Relaxed structures from a DFT study of interstitial H near the interface of HfO2/SiO2 on Si0.5Ge0.5(001) strained to Si

They can include metastable forms and reference structures, such as a clean host or a free molecule. Learned potentials proposed many of the starting structures, and made any amorphous part.

A periodic cell (Ge40H5Hf33O130Si82, charge +1), relaxed in r2SCAN:
290
Lattice="10.8885 0 0 0 10.8885 0 1.0953 -0.3708 38.3968" pbc="T T T"
O 2.84 2.749 0.016
O 8.303 8.128 0.063
Si 9.458 9.27 0.14
Si 4.031 3.859 0.161
Si 1.966 7.051 0.24
Si 4.03 9.438 0.227
Si 1.589 1.739 0.267
Si 7.208 6.965 0.344
Si 7.482 1.807 0.425
Si 9.114 3.618 0.435
Si 0.198 8.105 1.438
Si 2.826 0.092 1.494
Si 5.642 2.748 1.541
Ge 5.595 8.223 1.529
Si 8.473 0.044 1.57
Si 3.023 5.488 1.578
Ge 0.066 2.795 1.675
Si 8.303 5.41 1.681
Si 4.247 1.381 2.908
Si 9.755 6.791 2.936
Ge 1.533 9.516 2.883
Ge 7.008 9.602 2.939
Ge 1.544 4.197 2.975
Ge 4.311 6.842 3.029
Ge 9.744 1.321 3.11
Ge 6.921 4.089 3.064
Si 5.576 0.024 4.341
Si 2.907 2.746 4.301
Si 8.377 8.171 4.292
Si 8.35 2.737 4.418
Si 0.163 5.492 4.406
Si 2.915 8.226 4.354
Ge 0.25 10.84 4.449
Ge 5.628 5.485 4.495
Ge 1.607 1.411 5.802
Ge 6.97 1.358 5.758
Ge 4.18 4.092 5.796
Si 9.713 4.103 5.789
Ge 1.564 6.848 5.757
Ge 7.059 6.878 5.822
Ge 9.666 9.505 5.787
Si 4.264 9.555 5.774
Si 2.945 0.024 7.191
Si 8.344 0.025 7.169
Ge 5.607 2.74 7.179
Si 11.049 2.737 7.179
Si 2.895 5.506 7.192
Si 8.387 5.456 7.197
Si 5.609 8.2 7.186
Ge 11.066 8.167 7.207
Ge 4.261 1.388 8.631
Si 9.688 1.372 8.559
Ge 1.546 4.117 8.564
Ge 6.986 4.118 8.596
Si 4.268 6.822 8.579
Ge 9.69 6.817 8.646
Ge 7.012 9.545 8.582
Ge 1.56 9.564 8.598
Ge 5.668 0.028 10.033
Si 10.996 -0.003 9.952
Si 8.33 2.702 9.961
Si 2.937 2.819 9.986
Ge 11.079 5.449 10.048
Si 5.589 5.461 9.991
Si 2.943 8.183 9.971
Si 8.351 8.211 10.035
Ge 1.549 1.37 11.227
Si 4.286 4.129 11.443
Ge 9.614 4.079 11.387
Ge 6.964 6.816 11.389
Ge 1.588 6.864 11.419
Ge 4.293 9.525 11.411
Si 9.676 9.572 11.438
Ge 7.027 1.396 11.495
Si 2.916 0.093 12.65
Ge 11.034 2.648 12.673
Si 2.973 5.53 12.825
Si 8.3 5.467 12.807
Si 11.062 8.225 12.776
Si 8.327 -0.032 12.927
Si 5.599 2.741 12.862
Ge 5.663 8.18 12.909
Ge 1.567 4.035 13.996
Si 9.678 6.872 14.121
Ge 1.608 9.622 14.05
Si 4.236 1.315 14.164
Ge 9.775 1.302 14.258
Ge 6.916 4.143 14.295
Ge 4.203 6.895 14.387
Ge 7.02 9.529 14.485
Si 10.991 5.338 15.243
Si 2.641 2.498 15.402
Si 8.599 2.93 15.454
Si 3.26 8.801 15.542
Si 5.049 10.448 15.532
Si 0.545 0.185 15.552
Si 5.823 5.781 15.673
Si 8.253 7.838 15.77
O 1.561 1.399 15.957
O 9.75 4.248 16.005
O 7.084 6.74 16.078
H 0.784 5.914 16.42
O 3.09 3.31 16.734
H 9.44 4.729 16.808
H 5.288 0.045 16.921
O 8.195 2.224 16.853
O 2.501 8.682 17.016
O 11.201 10.253 16.951
O 5.121 5.426 17.092
O 8.963 8.028 17.246
Si 1.296 9.346 17.901
O 6.538 3.595 18.226
Si 2.635 3.341 18.293
O 10.034 5.833 18.265
Si 7.885 2.717 18.376
O 1.115 3.965 18.414
Si 5.341 4.656 18.49
Si 9.817 7.451 18.512
O 11.263 8.17 18.529
O 9.291 3.447 18.804
O 2.7 1.847 18.873
O 3.869 4.16 18.98
Si 10.569 4.465 19.036
O 1.958 10.224 19.078
O 7.456 1.502 19.306
O 5.958 5.586 19.652
Si 2.094 0.743 19.882
O 9.046 7.683 19.938
O 0.603 1.295 20.238
O 6.696 10.064 20.308
Si 7.561 0.533 20.596
O 10.767 4.773 20.577
O 9.164 0.266 20.734
O 2.973 0.582 21.215
Si 6.426 5.19 21.161
Si 10.412 1.036 21.392
O 7.873 4.52 21.379
Si 9.241 7.979 21.539
Hf 6.03 8.805 21.663
O 5.328 4.15 21.782
O 6.433 6.664 21.852
O 10.426 8.937 21.86
O 7.121 1.199 21.985
O 3.297 5.751 21.991
O 10.055 2.424 22.222
Hf 9.739 4.462 22.201
O 4.177 8.226 22.178
O 9.353 6.578 22.404
O 7.911 8.58 22.365
O 2.894 3.137 22.505
Si 3.929 4.362 22.535
O 1.585 7.682 22.478
O 11.037 0.268 22.673
Si 3.053 7.181 22.694
O 5.419 10.284 22.914
Hf 3.19 1.033 23.139
Hf 0.723 9.221 23.441
O 11.331 4.814 23.478
O 2.608 9.949 23.611
Hf 7.624 6.66 23.679
Hf 6.615 0.851 23.883
O 4.944 1.965 23.922
O 1.614 1.806 24.053
O 6.514 5.026 24.144
O 3.875 4.605 24.187
Hf 10.465 1.528 24.308
O 8.442 1.988 24.334
O 8.9 4.867 24.269
O 3.391 7.215 24.367
O 5.918 7.637 24.358
Hf 1.88 3.823 24.51
Hf 4.464 9.203 24.467
O 11.502 7.823 24.983
Hf 10.471 6.031 25.076
O 8.779 7.461 25.123
O 10.669 10.59 25.067
O 6.25 10.154 25.23
Hf 7.533 3.61 25.346
Hf 5.078 5.932 25.312
O 3.744 0.337 25.374
O 11.035 3.073 25.589
O 1.421 5.478 25.799
O 6.62 1.676 25.882
Hf 4.58 2.202 26.063
O 2.751 3.003 26.226
O 5.622 4.016 26.247
Hf 2.193 7.317 26.343
O 3.751 8.774 26.362
O 6.739 6.272 26.643
O 3.799 6.028 26.834
O 9.828 5.992 26.943
O 8.632 9.77 26.857
Hf 6.845 -0.25 27.102
Hf 8.334 7.59 27.123
Hf 10.551 10.414 27.126
O 1.485 0.772 27.173
O 8.032 3.759 27.232
O 1.313 9.115 27.197
Hf 3.047 10.473 27.238
O 9.954 1.45 27.356
Hf 0.971 2.711 27.495
O 4.726 0.877 27.676
O 6.531 8.805 27.887
Hf 6.545 4.916 28.22
O 1.981 6.901 28.399
O 10.007 7.945 28.351
O 7.3 1.131 28.524
O 10.423 3.911 28.531
O 2.278 3.786 28.645
Hf 8.91 2.492 28.708
O 4.943 3.656 28.763
Hf 3.412 5.468 28.821
O 8.056 6.175 28.875
Hf 9.988 5.85 29.087
O 5.26 6.379 29.174
O 2.8 9.723 29.194
O 10.653 10.332 29.204
Hf 0.868 8.509 29.311
Hf 5.634 1.88 29.537
O 0.957 1.864 29.669
O 7.333 3.471 29.729
Hf 5.8 8.319 29.721
O 5.445 10.477 29.981
O 3.764 1.505 30.22
O 11.103 6.934 30.443
Hf 2.389 2.965 30.529
O 9.312 1.881 30.6
O 2.943 5.108 30.706
O 7.415 8.196 30.698
Hf 3.643 10.36 30.846
Hf 10.932 0.488 30.916
O 9.568 4.67 31.06
O 4.432 8.464 31.212
O 0.948 9.36 31.217
O 5.88 2.51 31.565
Hf 7.96 3.245 31.724
O 1.979 0.859 31.924
O 1.084 3.69 31.973
Si 10.606 4.505 32.278
Si 7.741 8.4 32.267
O 3.528 3.377 32.399
O 7.104 4.927 32.403
O 9.201 7.839 32.535
Hf 11.193 7.868 32.474
O 9.909 0.092 32.603
O 2.422 7.212 32.586
O 7.49 9.949 32.633
Si 4.861 2.602 32.841
Hf 2.543 5.184 32.785
O 11.263 5.812 32.949
O 7.832 1.703 32.951
O 3.243 9.837 33.019
O 6.527 7.589 33.082
Si 8.434 0.243 33.244
O 4.293 1.116 33.21
Si 2.78 0.475 33.313
O 4.751 5.941 33.266
Hf 4.085 7.951 33.285
O 9.785 3.58 33.372
Si 6.401 5.936 33.417
O 5.464 3.323 34.176
O 11.223 8.72 34.265
O 1.951 0.775 34.63
O 2.463 5.195 34.747
O 7.208 5.837 34.833
O 8.286 0.063 34.868
Si 10.004 3.43 35.035
O 3.444 7.612 35.143
O 11.527 2.876 35.385
O 8.805 2.511 35.574
O 9.67 4.914 35.57
O 9.283 7.466 35.577
O 3.507 2.541 35.655
Si 5.133 2.798 35.701
Si 10.781 8.136 35.695
O 6.213 1.567 35.837
Si 1.977 1.953 35.755
Si 8.517 6.052 35.783
Si 2.467 6.449 35.764
Si 7.826 1.242 35.872
O 11.849 6.978 36.062
O 10.837 9.215 36.945
O 5.464 3.793 36.956
O 1.884 1.253 37.216
O 2.892 5.878 37.231
O 7.914 5.954 37.291
O 8.157 0.781 37.377
H 5.732 9.617 37.384
H 10.69 3.669 37.502
O 4.001 7.95 38.213

A periodic cell (Ge40H5Hf33O130Si82, charge +1), relaxed in r2SCAN:
290
Lattice="10.8885 0 0 0 10.8885 0 1.0953 -0.3708 38.3968" pbc="T T T"
O 2.848 2.74 0.017
O 8.311 8.119 0.066
Si 9.463 9.263 0.141
Si 4.036 3.852 0.162
Si 1.971 7.043 0.239
Si 4.037 9.429 0.23
Si 1.594 1.731 0.266
Si 7.214 6.957 0.346
Si 7.487 1.8 0.424
Si 9.12 3.61 0.436
Si 0.204 8.097 1.439
Si 2.832 0.084 1.495
Si 5.648 2.74 1.542
Ge 5.602 8.214 1.532
Si 8.478 0.036 1.57
Si 3.027 5.479 1.577
Ge 0.072 2.787 1.676
Si 8.308 5.401 1.683
Si 4.254 1.372 2.91
Si 9.762 6.781 2.938
Ge 1.541 9.506 2.884
Ge 7.016 9.593 2.942
Ge 1.552 4.187 2.977
Ge 4.317 6.831 3.03
Ge 9.751 1.31 3.11
Ge 6.928 4.079 3.066
Si 5.583 0.014 4.343
Si 2.915 2.736 4.304
Si 8.385 8.162 4.295
Si 8.358 2.726 4.419
Si 0.17 5.481 4.408
Si 2.923 8.215 4.356
Ge 5.633 5.475 4.497
Ge 0.257 10.829 4.45
Ge 6.979 1.347 5.76
Ge 1.614 1.4 5.804
Ge 4.188 4.081 5.8
Si 9.722 4.089 5.791
Ge 1.571 6.837 5.758
Ge 7.066 6.867 5.823
Si 4.273 9.543 5.775
Ge 9.676 9.495 5.79
Si 2.953 0.012 7.191
Si 8.356 0.018 7.172
Ge 5.616 2.727 7.182
Si 11.058 2.723 7.185
Si 8.395 5.443 7.195
Si 2.901 5.494 7.195
Si 5.616 8.189 7.189
Ge 11.076 8.156 7.212
Ge 4.268 1.374 8.632
Si 9.699 1.358 8.57
Ge 1.555 4.104 8.571
Ge 6.999 4.104 8.598
Si 4.274 6.81 8.582
Ge 9.7 6.799 8.643
Ge 7.024 9.536 8.581
Ge 1.571 9.554 8.603
Ge 5.682 0.019 10.034
Si 11.01 -0.018 9.965
Si 8.344 2.696 9.97
Si 2.946 2.802 9.991
Si 5.595 5.444 9.987
Si 2.949 8.169 9.976
Si 8.365 8.198 10.027
Ge 11.081 5.433 10.054
Ge 1.554 1.367 11.241
Si 4.299 4.112 11.444
Ge 9.631 4.06 11.409
Ge 1.589 6.85 11.422
Ge 6.977 6.801 11.374
Ge 4.302 9.518 11.41
Si 9.691 9.54 11.441
Ge 7.038 1.388 11.498
Si 2.933 0.086 12.652
Ge 11.051 2.635 12.708
Si 2.961 5.495 12.813
Si 8.3 5.466 12.807
Si 11.066 8.195 12.803
Si 8.353 -0.044 12.908
Si 5.616 2.738 12.875
Ge 5.677 8.155 12.898
Ge 1.551 4.064 14.028
Ge 1.626 9.61 14.047
Si 4.248 1.311 14.17
Si 9.714 6.794 14.155
Ge 9.756 1.283 14.262
Ge 6.993 4.096 14.306
Ge 4.18 6.892 14.36
Ge 7.021 9.535 14.458
Si 2.642 2.505 15.389
Si 10.907 5.207 15.374
Si 0.551 0.187 15.527
Si 8.717 2.956 15.52
Si 5.062 10.441 15.539
Si 5.745 5.675 15.601
Si 3.268 8.799 15.55
Si 8.35 7.916 15.728
O 1.573 1.394 15.94
O 9.812 4.104 15.971
O 7.036 6.792 16.201
H 0.759 5.877 16.464
O 3.099 3.31 16.728
O 8.17 2.185 16.845
H 5.323 0.022 16.929
O 11.202 10.255 16.927
O 2.506 8.685 17.021
O 5.162 5.443 17.097
H 6.942 6.835 17.168
O 8.917 8.043 17.268
Si 1.3 9.371 17.892
O 6.472 3.531 18.208
Si 2.596 3.362 18.275
O 10.03 5.892 18.318
Si 7.862 2.699 18.353
O 1.072 3.965 18.365
Si 5.318 4.62 18.491
Si 9.82 7.482 18.539
O 11.25 8.222 18.535
O 9.231 3.459 18.816
O 2.688 1.881 18.884
O 3.823 4.205 18.963
Si 10.515 4.473 18.979
O 1.972 10.254 19.058
O 7.441 1.489 19.303
O 5.984 5.569 19.616
Si 2.087 0.765 19.881
O 9.017 7.748 19.94
O 0.589 1.295 20.233
O 6.685 10.058 20.319
O 10.757 4.726 20.539
Si 7.55 0.533 20.596
O 9.153 0.267 20.743
Si 6.428 5.197 21.149
O 2.965 0.595 21.213
Si 10.402 1.041 21.392
O 7.868 4.528 21.386
Si 9.228 8.005 21.547
Hf 6.019 8.816 21.687
O 5.313 4.168 21.755
O 6.43 6.677 21.824
O 10.419 8.952 21.869
O 7.108 1.198 21.988
O 3.282 5.762 21.985
O 10.047 2.427 22.228
Hf 9.752 4.471 22.17
O 4.162 8.234 22.157
O 9.347 6.587 22.383
O 7.904 8.591 22.387
O 2.893 3.144 22.5
Si 3.921 4.375 22.525
O 1.572 7.692 22.48
O 11.037 0.278 22.672
Si 3.042 7.194 22.688
O 5.387 10.307 22.922
Hf 3.192 1.039 23.136
Hf 0.717 9.234 23.448
O 11.328 4.82 23.468
O 2.604 9.957 23.616
Hf 7.625 6.661 23.667
Hf 6.607 0.859 23.887
O 4.94 1.98 23.928
O 1.615 1.813 24.052
O 6.506 5.032 24.131
O 3.871 4.619 24.177
Hf 10.461 1.54 24.301
O 8.436 1.993 24.335
O 8.895 4.877 24.266
O 5.911 7.647 24.333
O 3.386 7.23 24.363
Hf 1.879 3.829 24.502
Hf 4.454 9.216 24.478
O 11.495 7.831 24.986
Hf 10.467 6.034 25.07
O 8.773 7.464 25.114
O 10.666 10.601 25.065
O 6.251 10.156 25.228
Hf 7.532 3.62 25.335
Hf 5.074 5.943 25.301
O 3.746 0.342 25.381
O 11.032 3.084 25.584
O 1.419 5.485 25.791
O 6.616 1.681 25.886
Hf 4.578 2.212 26.069
O 2.749 3.013 26.221
O 5.62 4.027 26.238
Hf 2.188 7.322 26.341
O 3.749 8.779 26.37
O 6.735 6.282 26.633
O 3.796 6.034 26.826
O 9.825 5.999 26.938
O 8.632 9.775 26.853
Hf 6.846 -0.244 27.1
Hf 8.332 7.595 27.116
Hf 10.55 10.424 27.123
O 1.485 0.781 27.173
O 8.029 3.765 27.224
O 1.311 9.123 27.197
Hf 3.045 10.479 27.243
O 9.954 1.459 27.354
Hf 0.968 2.72 27.489
O 4.725 0.883 27.68
O 6.531 8.81 27.885
Hf 6.541 4.921 28.208
O 1.977 6.906 28.396
O 10.003 7.949 28.35
O 7.301 1.136 28.523
O 10.421 3.919 28.528
O 2.276 3.79 28.642
Hf 8.907 2.5 28.704
O 4.942 3.656 28.749
Hf 3.408 5.473 28.815
O 8.051 6.18 28.866
Hf 9.983 5.858 29.084
O 5.257 6.382 29.167
O 2.796 9.727 29.198
O 10.65 10.338 29.201
Hf 0.863 8.515 29.31
Hf 5.633 1.885 29.533
O 0.955 1.87 29.667
O 7.329 3.478 29.725
Hf 5.8 8.321 29.718
O 5.446 10.479 29.979
O 3.764 1.509 30.22
O 11.1 6.938 30.442
Hf 2.388 2.969 30.526
O 9.309 1.888 30.596
O 2.947 5.111 30.701
O 7.414 8.194 30.698
Hf 3.646 10.364 30.846
Hf 10.93 0.494 30.913
O 9.565 4.675 31.059
O 4.434 8.467 31.21
O 0.941 9.364 31.216
O 5.878 2.516 31.562
Hf 7.958 3.249 31.72
O 1.977 0.862 31.923
O 1.084 3.696 31.968
Si 10.605 4.508 32.276
Si 7.739 8.404 32.267
O 3.526 3.38 32.398
O 7.105 4.932 32.403
O 9.2 7.844 32.537
Hf 11.191 7.871 32.473
O 9.908 0.098 32.6
O 2.422 7.215 32.584
O 7.489 9.954 32.628
Si 4.86 2.605 32.839
Hf 2.542 5.188 32.781
O 7.829 1.708 32.949
O 11.262 5.815 32.948
O 3.242 9.84 33.017
O 6.527 7.593 33.085
Si 8.432 0.248 33.24
O 4.293 1.118 33.206
Si 2.778 0.478 33.311
O 4.751 5.944 33.265
Hf 4.084 7.953 33.283
O 9.787 3.581 33.371
Si 6.401 5.94 33.417
O 5.463 3.323 34.175
O 11.223 8.72 34.267
O 1.952 0.777 34.629
O 2.463 5.195 34.743
O 7.208 5.839 34.834
O 8.285 0.065 34.864
Si 10.005 3.43 35.034
O 3.444 7.612 35.142
O 11.529 2.876 35.387
O 8.807 2.511 35.574
O 9.672 4.913 35.57
O 9.284 7.465 35.579
O 3.508 2.541 35.656
Si 5.134 2.797 35.7
Si 10.783 8.134 35.696
O 6.215 1.567 35.836
Si 1.978 1.952 35.755
Si 8.518 6.051 35.784
Si 2.468 6.448 35.762
Si 7.828 1.242 35.87
O 11.851 6.976 36.062
O 10.84 9.211 36.947
O 5.467 3.791 36.957
O 1.887 1.25 37.216
O 2.895 5.875 37.228
O 7.916 5.949 37.292
O 8.16 0.778 37.375
H 5.742 9.608 37.387
H 10.697 3.662 37.504
O 4.01 7.941 38.215

A periodic cell (Ge40H5Hf33O130Si82, charge +1), relaxed in r2SCAN:
290
Lattice="10.8885 0 0 0 10.8885 0 1.0953 -0.3708 38.3968" pbc="T T T"
O 2.828 2.734 0
O 8.29 8.114 0.052
Si 4.018 3.843 0.169
Si 1.95 7.035 0.249
Si 9.444 9.256 0.15
Si 4.012 9.421 0.236
Si 1.577 1.724 0.267
Si 7.195 6.952 0.348
Si 7.468 1.792 0.431
Si 9.096 3.601 0.441
Si 0.18 8.086 1.447
Si 2.806 0.075 1.5
Si 5.624 2.727 1.548
Ge 5.577 8.204 1.535
Si 8.452 0.026 1.577
Si 3.004 5.469 1.584
Ge 0.051 2.777 1.676
Si 8.284 5.394 1.686
Si 4.226 1.361 2.916
Si 9.734 6.772 2.946
Ge 1.513 9.499 2.892
Ge 6.987 9.584 2.949
Ge 1.525 4.178 2.985
Ge 4.291 6.823 3.038
Ge 9.726 1.303 3.114
Ge 6.902 4.071 3.07
Si 2.886 2.723 4.31
Si 8.352 8.151 4.301
Si 5.552 0.004 4.352
Si 8.329 2.716 4.426
Si 0.14 5.471 4.418
Si 2.892 8.205 4.365
Ge 5.605 5.463 4.504
Ge 0.226 10.82 4.459
Ge 6.947 1.338 5.768
Ge 1.582 1.391 5.812
Ge 4.159 4.066 5.805
Si 9.688 4.08 5.802
Ge 1.538 6.829 5.771
Ge 7.034 6.857 5.832
Si 4.239 9.534 5.786
Ge 9.639 9.486 5.796
Si 2.917 0.002 7.204
Si 8.316 0.003 7.182
Ge 5.587 2.718 7.195
Si 11.024 2.712 7.193
Si 8.359 5.435 7.21
Si 2.868 5.476 7.199
Ge 11.034 8.148 7.222
Si 5.58 8.175 7.198
Si 9.659 1.348 8.573
Ge 4.234 1.366 8.642
Ge 1.518 4.094 8.58
Ge 6.961 4.101 8.617
Si 4.238 6.79 8.586
Ge 1.525 9.547 8.613
Ge 6.985 9.519 8.594
Ge 9.66 6.792 8.662
Ge 5.636 0 10.042
Si 10.959 -0.026 9.978
Si 8.318 2.692 9.977
Si 2.911 2.796 10.001
Si 5.555 5.44 10.015
Si 2.895 8.138 9.967
Ge 11.051 5.428 10.066
Si 8.315 8.179 10.054
Ge 1.511 1.362 11.243
Ge 9.602 4.063 11.423
Ge 6.934 6.784 11.424
Ge 4.249 9.467 11.388
Ge 7.001 1.381 11.481
Si 4.243 4.115 11.469
Ge 1.551 6.839 11.452
Si 9.647 9.525 11.459
Si 2.864 0.021 12.614
Ge 11.044 2.66 12.724
Si 11.011 8.17 12.831
Si 8.296 -0.047 12.903
Si 5.58 2.726 12.854
Si 8.28 5.446 12.85
Si 2.926 5.51 12.875
Ge 5.591 8.144 12.923
Si 4.196 1.255 14.07
Ge 1.511 4.085 14.115
Ge 1.569 9.591 14.075
Ge 9.723 1.294 14.225
Si 9.648 6.825 14.219
Ge 6.912 4.084 14.309
Ge 6.942 9.543 14.431
Ge 4.147 6.876 14.456
Si 2.646 2.432 15.324
Si 10.815 5.205 15.445
Si 0.489 0.203 15.521
Si 8.643 2.933 15.487
Si 4.997 10.456 15.518
Si 3.204 8.818 15.61
Si 5.824 5.733 15.657
Si 8.143 7.903 15.73
O 1.536 1.393 15.95
O 9.672 4.124 16.029
O 7.018 6.768 16.077
H 0.574 5.787 16.649
O 3.365 3.05 16.662
O 8.219 2.057 16.814
H 5.266 0.103 16.885
O 11.1 10.321 16.953
O 5.215 5.26 17.097
O 2.43 8.798 17.108
O 8.737 8.292 17.226
H 9.266 5.517 17.652
Si 1.115 9.352 17.901
Si 3.036 2.98 18.223
Si 8.094 2.558 18.338
O 7.024 3.762 18.275
O 11.069 8.144 18.425
O 1.501 3.525 18.498
Si 5.615 4.539 18.468
O 9.436 6.006 18.463
Si 9.53 7.622 18.484
O 2.97 1.466 18.794
O 9.64 2.9 18.818
O 4.284 3.713 18.948
O 1.574 10.189 19.24
O 7.408 1.477 19.302
Si 11.101 3.241 19.417
O 5.963 5.563 19.662
Si 2.126 0.659 19.881
O 8.912 7.999 19.962
O 0.659 1.668 20.198
O 6.77 10.046 20.331
O 9.275 0.361 20.629
Si 7.623 0.522 20.58
O 10.964 4.335 20.551
Si 6.476 5.194 21.154
O 2.865 0.539 21.271
Si 10.43 1.134 21.416
O 7.931 4.529 21.368
Si 9.207 8.089 21.55
Hf 6.056 8.804 21.673
O 5.385 4.169 21.817
O 6.488 6.679 21.833
O 10.396 9.018 21.938
O 7.251 1.142 22.01
O 3.317 5.752 21.994
Hf 9.814 4.554 22.13
O 4.198 8.231 22.168
O 10.035 2.462 22.282
O 9.373 6.62 22.294
O 2.942 3.134 22.494
Si 3.969 4.368 22.536
O 1.603 7.708 22.46
O 7.906 8.62 22.462
O 11.173 0.346 22.588
Si 3.069 7.191 22.683
O 5.416 10.311 22.907
Hf 3.214 1.041 23.192
O 11.379 4.86 23.455
Hf 0.755 9.241 23.453
O 2.642 9.951 23.636
Hf 7.663 6.669 23.664
Hf 6.645 0.848 23.892
O 4.986 1.981 23.92
O 1.651 1.841 24.086
O 6.554 5.042 24.142
O 3.906 4.615 24.187
O 8.947 4.883 24.225
Hf 10.495 1.575 24.314
O 5.944 7.641 24.342
O 8.472 1.987 24.362
O 3.411 7.226 24.358
Hf 1.916 3.859 24.515
Hf 4.495 9.207 24.462
O 11.528 7.829 24.976
O 10.692 10.614 25.018
Hf 10.496 6.032 25.09
O 8.816 7.457 25.114
O 6.272 10.157 25.226
Hf 7.571 3.622 25.333
Hf 5.112 5.944 25.307
O 3.766 0.374 25.362
O 11.049 3.12 25.581
O 1.454 5.493 25.805
O 6.644 1.683 25.886
Hf 4.613 2.224 26.075
O 2.78 3.028 26.228
O 5.659 4.033 26.235
Hf 2.226 7.335 26.34
O 3.779 8.799 26.358
O 6.765 6.288 26.638
O 3.831 6.047 26.826
O 8.66 9.78 26.836
O 9.85 5.994 26.947
Hf 6.873 -0.243 27.102
O 1.504 0.791 27.14
Hf 8.358 7.598 27.122
Hf 10.576 10.435 27.105
O 8.062 3.772 27.219
O 1.333 9.131 27.181
Hf 3.066 10.491 27.237
O 9.975 1.469 27.326
Hf 0.996 2.73 27.498
O 4.749 0.882 27.67
O 6.564 8.813 27.885
Hf 6.568 4.923 28.211
O 10.024 7.95 28.35
O 2.019 6.928 28.393
O 7.326 1.136 28.52
O 10.444 3.92 28.528
O 2.298 3.804 28.641
Hf 8.932 2.498 28.7
O 4.968 3.653 28.734
Hf 3.435 5.483 28.819
O 8.073 6.187 28.868
Hf 10.003 5.855 29.099
O 5.285 6.382 29.166
O 2.809 9.751 29.189
O 10.671 10.349 29.175
Hf 0.881 8.52 29.304
Hf 5.657 1.888 29.537
O 0.981 1.872 29.643
O 7.356 3.48 29.717
Hf 5.819 8.325 29.718
O 5.469 10.489 29.973
O 3.784 1.519 30.208
O 11.131 6.937 30.432
Hf 2.406 2.975 30.526
O 9.338 1.894 30.587
O 2.973 5.113 30.698
O 7.431 8.196 30.694
Hf 3.669 10.374 30.842
Hf 10.949 0.496 30.904
O 9.582 4.686 31.051
O 4.447 8.475 31.199
O 0.94 9.369 31.205
O 5.891 2.528 31.555
Hf 7.976 3.257 31.723
O 1.99 0.87 31.905
O 1.095 3.702 31.957
Si 10.618 4.515 32.274
Si 7.755 8.4 32.266
O 3.536 3.38 32.394
O 7.112 4.935 32.393
O 9.215 7.834 32.525
Hf 11.206 7.879 32.481
O 9.923 0.101 32.585
O 2.434 7.221 32.577
O 7.508 9.95 32.622
Si 4.871 2.608 32.837
Hf 2.558 5.193 32.785
O 7.842 1.704 32.926
O 11.277 5.821 32.944
O 3.245 9.843 33.001
O 6.537 7.593 33.077
Si 8.449 0.248 33.235
O 4.304 1.114 33.179
Si 2.786 0.482 33.3
O 4.758 5.948 33.254
Hf 4.093 7.958 33.289
O 9.79 3.587 33.359
Si 6.408 5.94 33.413
O 5.469 3.323 34.173
O 11.219 8.729 34.265
O 1.954 0.78 34.612
O 2.475 5.198 34.738
O 7.212 5.836 34.826
O 8.297 0.07 34.855
Si 10.007 3.432 35.031
O 3.449 7.61 35.135
O 11.531 2.877 35.37
O 3.509 2.534 35.637
O 8.803 2.514 35.554
O 9.674 4.917 35.558
O 9.282 7.465 35.566
Si 1.978 1.95 35.75
Si 5.136 2.793 35.702
Si 10.778 8.138 35.698
O 6.217 1.561 35.818
Si 8.518 6.051 35.785
Si 2.47 6.448 35.766
Si 7.831 1.242 35.867
O 11.851 6.976 36.038
O 5.462 3.781 36.96
O 10.834 9.204 36.951
O 1.88 1.245 37.203
O 2.883 5.871 37.227
O 7.911 5.944 37.285
O 8.16 0.78 37.367
H 5.714 9.601 37.391
H 10.661 3.643 37.5
O 3.984 7.934 38.213
